Relaxed structures from a DFT study of these cases:
- solid Ru(C6H8)(C6H6) (C6H8 has SMILES C1=CCCC=C1); molecular crystal, 4 formula units per primitive cell
- gaseous Ru(C6H8)(C6H6) (C6H8 has SMILES C1=CCCC=C1); 4 formula units per primitive cell

They can include metastable forms, forms that only their symmetry keeps from distorting, and reference structures, such as a clean host or a free molecule. Many lattices were held, and may come from another functional.

The crystal (Ru(C6H8)(C6H6)), relaxed in rev-vdW-DF2 with the lattice free:
{"group": "P2_12_12_1", "cell": {"a": 5.899, "b": 7.927, "c": 19.76}, "sites": [["C", "4a", 0.0008, 0.5373, 0.0614], ["C", "4a", 0.0051, 0.3286, 0.7118], ["C", "4a", 0.0448, 0.9119, 0.3885], ["C", "4a", 0.0532, 0.22, 0.6564], ["C", "4a", 0.0899, 0.1719, 0.9498], ["C", "4a", 0.1178, 0.2866, 0.2802], ["C", "4a", 0.1192, 0.6072, 0.8668], ["C", "4a", 0.1329, 0.0326, 0.0024], ["C", "4a", 0.1668, 0.4001, 0.3342], ["C", "4a", 0.1959, 0.0935, 0.4752], ["C", "4a", 0.2104, 0.8245, 0.7559], ["C", "4a", 0.2201, 0.1358, 0.885], ["H", "4a", 0.0259, 0.4657, 0.4852], ["H", "4a", 0.0372, 0.4864, 0.3533], ["H", "4a", 0.0493, 0.788, 0.2437], ["H", "4a", 0.0869, 0.5282, 0.911], ["H", "4a", 0.0873, 0.3683, 0.1462], ["H", "4a", 0.0924, 0.681, 0.562], ["H", "4a", 0.1315, 0.4208, 0.7282], ["H", "4a", 0.1395, 0.2965, 0.9705], ["H", "4a", 0.1687, 0.2121, 0.8412], ["H", "4a", 0.1697, 0.5925, 0.0559], ["H", "4a", 0.1712, 0.2062, 0.5065], ["H", "4a", 0.1938, 0.0875, 0.0508], ["H", "4a", 0.2181, 0.2253, 0.6314], ["H", "4a", 0.2458, 0.9122, 0.7146], ["Ru", "4a", 0.2415, 0.1327, 0.3672]]}

A free molecule (12 C, 14 H and 1 Ru atoms), relaxed in rev-vdW-DF2:
27
pbc="F F F"
H -1.552 -3.037 -1.158
H -1.437 -1.587 -2.162
H 0.762 -3.287 -1.267
H 0.861 -1.84 -2.277
H -2.48 -0.869 -0.027
H 2.235 -1.366 -0.266
H -1.328 -1.337 2.183
H 1.238 -1.604 2.053
H 2.38 1.906 1.54
H 0.188 2.141 2.763
H 2.398 1.709 -0.953
H -1.961 2.317 1.46
H 0.254 1.878 -2.268
H -1.925 2.147 -1.036
C -1.051 -2.052 -1.239
C 0.477 -2.217 -1.315
C -1.428 -1.182 -0.052
C 1.144 -1.454 -0.182
C -0.801 -1.39 1.227
C 0.619 -1.539 1.155
C 1.446 1.993 0.982
C 0.206 2.11 1.672
C 1.455 1.887 -0.432
C -1.008 2.227 0.936
C 0.242 1.966 -1.182
C -0.985 2.135 -0.481
Ru 0.054 0.349 0.326
